Relaxed structures: amorphous Fe41Ni30B22Zr7

A learned potential made each cell by melting and quenching, and DFT then relaxed it at 0 K.

A cell of the glass, with its volume free (22 B, 41 Fe, 30 Ni and 7 Zr atoms), relaxed in r2SCAN:
100
Lattice="10.2615 0 0 0 10.2615 0 0 0 10.2615" pbc="T T T"
Fe 6.083 1.567 0.099
Fe 6.389 7.389 0.164
Fe 1.38 1.579 0.459
B 3.849 7.794 0.489
Ni 0.166 9.546 0.515
Ni 4.486 5.898 0.718
Ni 7.549 3.399 0.893
B 0.941 7.751 0.866
Fe 8.835 1.248 1.22
Ni 8.962 7.598 1.345
Fe 2.912 9.54 1.26
Ni 0.48 5.828 1.412
Fe 4.199 1.239 1.513
B 2.789 2.846 1.526
B 9.199 4.473 1.506
Fe 6.715 9.789 1.67
Fe 4.997 3.597 1.798
Ni 2.683 4.852 1.925
B 8.808 9.51 1.862
Ni 2.56 7.23 2.017
Ni 5.127 7.922 2.113
Fe 0.637 3.4 2.217
Zr 6.99 5.673 2.183
Ni 6.54 1.835 2.538
B 0.06 1.427 2.582
Ni 2.104 1.34 2.838
Fe 8.655 2.93 3.078
Zr 0.801 9.24 3.129
B 3.482 10.18 3.069
Fe 4.379 5.853 3.248
Ni 9.409 5.285 3.371
Fe 7.834 8.281 3.369
Fe 8.497 0.453 3.566
Fe 5.515 9.851 3.621
Ni 4.441 1.62 3.946
Fe 1.435 6.03 3.895
Fe 3.487 8.126 3.979
Zr 2.879 3.588 4.096
Ni 5.66 3.747 4.077
B 0.256 3.887 4.246
Ni 9.73 7.378 4.482
Fe 0.332 1.766 4.565
Ni 7.389 5.463 4.729
Fe 5.699 7.356 4.722
Fe 6.743 1.784 5.011
Fe 3.153 10.117 5.05
B 5.14 5.343 5.132
Fe 7.138 9.558 5.335
Ni 8.858 3.391 5.395
B 1.234 0.227 5.533
Fe 1.568 8.118 5.518
B 5.047 9.099 5.452
B 8.692 1.353 5.552
Ni 3.305 6.169 5.615
B 4.85 2.5 5.706
Fe 9.579 9.692 5.652
Fe 7.834 7.384 5.918
Fe 1.226 3.992 5.992
Ni 9.535 5.495 6.015
Ni 2.777 1.859 6.14
B 1.227 6.095 6.174
Fe 6.565 4.006 6.328
Fe 5.114 0.568 6.441
Fe 4.217 4.124 6.669
Fe 3.754 8.37 6.742
B 7.882 2.442 6.85
B 7.668 5.609 7.049
Fe 5.639 6.33 6.961
B 2.459 5.171 7.122
Fe 10.046 7.585 7.056
Fe 7.654 0.523 7.219
B 8.209 8.851 7.226
Ni 1.801 9.82 7.267
Zr 0.151 1.892 7.38
Fe 6.002 8.796 7.554
Fe 5.798 2.371 7.781
Fe 2.103 7.111 7.827
Ni 8.62 4.02 7.899
Fe 2.448 3.238 8.044
B 9.107 5.948 8.143
Fe 0.655 5.081 8.241
Ni 9.846 9.676 8.181
Ni 7.664 7.168 8.419
B 6.015 0.407 8.522
Ni 3.601 5.188 8.744
Zr 3.543 0.792 8.785
Ni 4.344 7.43 8.9
Fe 7.99 1.976 9.022
B 1.124 0.224 9.133
Zr 6.17 4.699 9.235
Ni 10.141 7.298 9.45
Ni 2.115 8.767 9.487
B 9.853 1.024 9.658
Zr 7.947 9.502 9.717
Ni 3.999 3.091 9.983
Fe 9.832 3.263 10.046
Ni 8.603 5.481 10.113
Ni 2.186 6.435 10.119
Fe 5.091 9.462 10.125
Fe 1.8 4.011 10.198

A cell of the glass, with its volume free (22 B, 41 Fe, 30 Ni and 7 Zr atoms), relaxed in r2SCAN:
100
Lattice="10.2327 0 0 0 10.2327 0 0 0 10.2327" pbc="T T T"
Fe 0.97 3.371 0.021
Ni 8.361 0.609 0.144
Fe 0.849 5.917 0.193
Ni 4.627 2.017 0.283
B 3.23 3.518 0.385
Ni 7.02 2.51 0.721
Ni 8.98 6.966 0.695
B 9.141 2.364 0.847
Fe 8.79 4.4 0.767
B 7.216 5.866 0.798
Fe 6.756 7.911 0.905
Fe 0.401 1.07 1.253
Fe 2.76 7.042 1.337
B 4.174 0.391 1.46
Fe 2.335 4.709 1.787
Ni 8.68 9.025 1.828
Fe 6.421 0.195 1.92
B 6.88 4.436 1.864
Fe 4.617 8.597 1.875
Ni 5.512 6.158 1.979
Fe 2.174 9.92 2.045
Ni 4.808 3.764 2.081
B 5.054 1.695 2.337
Fe 10.22 5.644 2.372
Ni 0.859 7.868 2.43
Ni 8.637 1.05 2.54
Ni 10.232 3.234 2.507
Zr 2.653 2.24 2.551
Ni 7.905 6.102 2.717
B 0.02 9.674 2.817
B 3.927 5.4 2.854
Fe 6.838 2.609 3.03
B 8.326 4.105 2.967
B 2.853 8.35 3.043
Fe 4.221 0.027 3.667
B 1.26 4.68 3.682
Zr 6.769 8.325 3.717
Fe 0.638 1.117 3.784
Fe 2.536 6.458 3.772
Ni 9.337 7.804 3.925
B 0.561 6.452 4.212
Ni 4.882 2.392 4.34
Ni 3.192 4.114 4.316
Zr 5.98 4.946 4.293
Ni 6.805 0.707 4.4
Fe 8.831 2.405 4.407
Fe 4.21 7.982 4.492
Fe 9.443 4.803 4.581
Fe 9.011 10.134 4.807
Fe 1.022 3.087 4.98
Zr 1.46 9.106 4.956
Ni 7.818 6.43 5.229
B 5.485 9.596 5.331
Fe 1.53 5.333 5.715
Ni 4.074 5.784 5.724
B 8.583 8.345 5.697
Fe 2.947 1.941 6.032
Ni 7.271 3.343 5.996
B 9.477 3.143 6.154
Fe 10.187 6.968 6.177
Ni 3.767 9.768 6.207
Ni 0.528 1.145 6.313
Ni 5.51 1.23 6.32
Fe 5.59 7.634 6.325
B 2.956 4.196 6.575
Ni 2.634 7.478 6.588
Fe 8.396 1.362 6.717
Fe 7.101 9.611 6.768
Fe 4.898 3.536 6.879
Fe 8.99 4.974 7.049
Ni 6.357 5.471 7.015
Ni 7.99 7.333 7.289
Fe 9.613 9.329 7.314
Ni 0.59 3.267 7.61
B 1.012 8.066 7.597
B 1.811 1.669 7.948
B 7.115 3.913 7.904
Fe 1.996 9.835 7.871
Fe 3.983 5.877 8.021
Fe 3.981 1.11 8.147
Fe 1.549 5.338 8.082
Ni 4.268 8.525 8.12
Fe 6.512 1.994 8.392
B 8.163 0.336 8.47
Fe 3.054 3.347 8.542
Fe 9.9 6.912 8.63
Fe 6.227 7.233 8.731
Ni 0.028 1.077 8.803
Fe 8.66 2.976 8.981
B 9.929 4.742 9.039
Fe 7.961 5.608 9.086
Fe 2.374 7.387 9.08
Ni 8.172 8.656 9.252
Zr 5.817 9.934 9.628
Zr 5.522 4.48 9.798
B 2.811 5.143 9.913
Fe 2.31 1.229 10.042
Ni 4.52 7.107 10.146
Zr 0.473 8.968 10.198
Ni 3.261 9.346 10.152

A cell of the glass, with its volume free (22 B, 41 Fe, 30 Ni and 7 Zr atoms), relaxed in r2SCAN:
100
Lattice="10.2618 0 0 0 10.2618 0 0 0 10.2618" pbc="T T T"
Fe 1.934 4.808 0.014
Ni 8.127 1.154 0.277
Fe 5.341 10.033 0.259
Ni 0.944 7.055 0.476
Ni 0.109 3.537 0.839
Fe 9.455 5.669 0.773
Fe 3.637 6.394 0.774
Ni 0.416 1.249 1.104
Fe 8.792 8.085 1.117
B 4.146 8.485 1.12
Ni 5.973 7.703 1.253
Fe 5.707 5.04 1.382
B 3.688 4.478 1.553
B 9.2 10.251 1.644
Zr 5.73 2.127 1.722
Ni 2.446 2.962 1.821
Fe 8.026 3.647 1.783
Fe 0.729 9.092 1.786
Fe 7.2 9.727 1.902
Zr 2.961 0.399 1.998
Fe 2.699 7.859 2.446
B 9.632 4.803 2.626
Ni 5.066 9.315 2.733
Zr 7.627 6.415 2.791
Ni 8.327 1.426 2.918
Fe 10.207 7.045 2.907
Zr 1.83 5.232 2.996
Ni 0.161 2.981 3.192
Fe 4.701 6.479 3.196
Fe 0.411 0.577 3.336
Ni 4.357 3.889 3.329
B 6.421 0.459 3.543
Fe 8.947 9.104 3.546
B 6.264 4.474 3.602
Fe 8.294 4.096 4.103
Ni 6.504 2.43 4.22
Ni 4.59 0.969 4.283
Fe 2.563 2.554 4.313
B 9.89 5.338 4.287
Fe 1.184 8.543 4.32
B 2.788 7.04 4.468
Fe 6.633 8.625 4.508
Fe 3.787 8.857 4.539
B 0.651 1.889 4.863
B 5.064 5.051 4.902
Ni 2.239 0.326 5.087
Ni 7.624 0.459 5.147
Fe 6.66 6.26 5.204
Fe 8.908 7.162 5.208
Fe 3.121 5.202 5.333
B 4.421 6.82 5.253
Ni 0.815 3.91 5.43
Fe 9.009 2.32 5.514
Fe 0.863 6.401 5.527
Fe 10.184 10.225 5.603
Fe 4.448 3.109 5.692
B 8.488 9.066 5.769
Fe 6.769 3.981 5.962
Ni 9.044 4.78 6.308
Ni 5.253 8.261 6.39
Fe 4.082 0.285 6.544
B 2.573 3.547 6.483
Ni 6.158 1.669 6.627
Ni 1.188 1.869 6.742
B 1.851 5.168 6.818
Zr 2.65 7.843 6.916
Fe 5.148 5.848 7.001
Fe 10.096 8.347 7.081
B 9.254 6.47 7.229
B 9.862 3.117 7.301
Fe 7.46 7.895 7.268
Zr 8.371 0.322 7.818
Fe 3.6 2.349 7.874
Ni 7.93 2.888 7.893
Ni 5.541 3.704 7.936
Fe 7.366 5.548 7.926
Ni 5.865 9.869 7.995
Fe 1.299 10.168 7.981
Ni 1.363 3.751 8.124
Ni 0.865 6.165 8.22
Fe 3.373 5.224 8.386
Fe 3.539 0.191 8.943
Ni 9.403 4.514 8.877
B 1.006 8.084 8.866
Fe 10.214 1.898 9.02
Ni 5.882 1.694 9.122
Fe 9.147 7.292 9.095
Zr 5.025 7.684 9.075
B 5.537 5.237 9.283
B 2.461 6.871 9.301
Ni 7.389 8.946 9.707
Fe 2.219 2.201 9.829
Fe 9.992 9.564 9.805
Ni 6.912 3.78 9.922
B 1.558 0.278 10.046
B 8.737 2.977 10.01
Fe 4.266 3.708 10.052
Ni 2.55 8.719 10.132
B 4.19 1.622 10.214
Ni 7.21 6.261 10.173

A cell of the glass, with its volume free (22 B, 41 Fe, 30 Ni and 7 Zr atoms), relaxed in r2SCAN:
100
Lattice="10.2483 0 0 0 10.2483 0 0 0 10.2483" pbc="T T T"
B 9.833 5.887 0.027
Ni 2.349 2.412 0.101
Fe 6.385 3.365 0.345
Ni 5.547 5.765 0.455
B 8.281 2.205 0.591
Fe 1.415 0.217 0.664
B 4.732 9.632 0.761
Zr 7.088 8.491 0.892
Ni 8.708 4.163 1.02
Fe 6.217 1.029 1.087
B 0.417 5.206 1.327
Zr 0.571 7.887 1.274
Fe 8.946 0.268 1.515
Ni 3.823 0.986 1.59
B 7.122 5.23 1.593
Fe 3.653 6.328 1.629
Fe 4.274 3.317 1.744
Fe 2.17 4.261 1.829
Fe 8.644 6.597 1.93
Fe 2.913 9.013 1.891
Zr 0.247 2.435 2.055
B 2.088 0.731 2.566
Ni 7.673 2.367 2.609
Ni 5.211 9.145 2.626
Fe 5.814 6.595 2.733
Ni 5.954 4.165 2.766
B 8.815 8.8 2.837
Ni 1.763 6.317 3.026
Fe 0.489 9.861 3.09
Fe 10.093 5.053 3.202
Ni 7.269 10.183 3.279
Fe 2.88 2.46 3.367
B 9.005 1.112 3.607
B 1.719 8.247 3.598
Ni 5.314 1.527 3.755
Ni 7.847 5.127 3.77
Fe 3.777 5.177 3.786
Ni 3.686 7.692 3.833
Fe 9.964 7.481 4.011
Ni 7.441 7.837 4.054
Fe 3.104 10.194 4.228
Ni 9.278 3.123 4.374
B 6.639 3.251 4.356
B 4.653 3.354 4.37
Fe 1.537 4.07 4.55
B 5.559 7.164 4.624
Ni 9.057 9.768 4.897
Fe 7.518 1.555 5.095
Ni 5.296 9.108 5.072
Zr 0.696 1.406 5.199
Fe 5.826 5.062 5.177
B 7.899 6.235 5.385
Fe 1.94 6.595 5.406
Fe 9.833 5.419 5.5
Fe 1.052 8.856 5.519
Ni 3.183 2.128 5.667
B 3.341 8.772 5.733
Fe 5.546 2.67 6.149
Fe 3.558 4.481 6.116
Fe 4.22 6.813 6.121
Fe 7.821 3.822 6.159
Ni 8.983 7.768 6.212
Ni 6.544 7.282 6.406
B 1.436 4.997 6.543
B 1.81 3.281 6.61
Fe 4.655 0.514 6.684
Zr 7.259 9.781 6.796
B 2.43 7.977 7.006
Fe 2.367 10.206 7.099
Fe 9.126 1.711 7.203
B 7.148 2.11 7.254
Ni 10.089 9.799 7.338
Ni 10.101 3.935 7.36
Fe 8.063 5.751 7.454
Fe 4.342 8.626 7.69
Fe 1.263 1.917 8.024
Fe 3.625 2.494 8.071
Zr 5.646 4.651 8.052
Zr 0.297 6.848 8.066
Fe 3.277 6.39 8.229
Ni 2.113 4.338 8.309
Ni 7.975 8.074 8.502
Fe 5.774 1.755 8.698
Ni 5.848 7.121 8.729
B 1.076 0.061 8.887
Fe 8.105 3.199 8.869
B 9.261 4.831 8.937
Ni 2.007 8.542 9.021
Ni 5.789 9.633 9.23
Fe 7.814 0.685 9.347
Fe 3.508 0.316 9.41
Ni 9.713 9.315 9.675
Ni 9.986 1.541 9.773
Fe 7.715 5.851 9.808
Ni 0.478 3.93 9.918
Ni 3.805 4.353 9.954
B 9.013 7.419 10.075
Fe 4.065 7.88 10.127
B 4.423 2.303 10.176
Fe 1.985 5.931 10.23
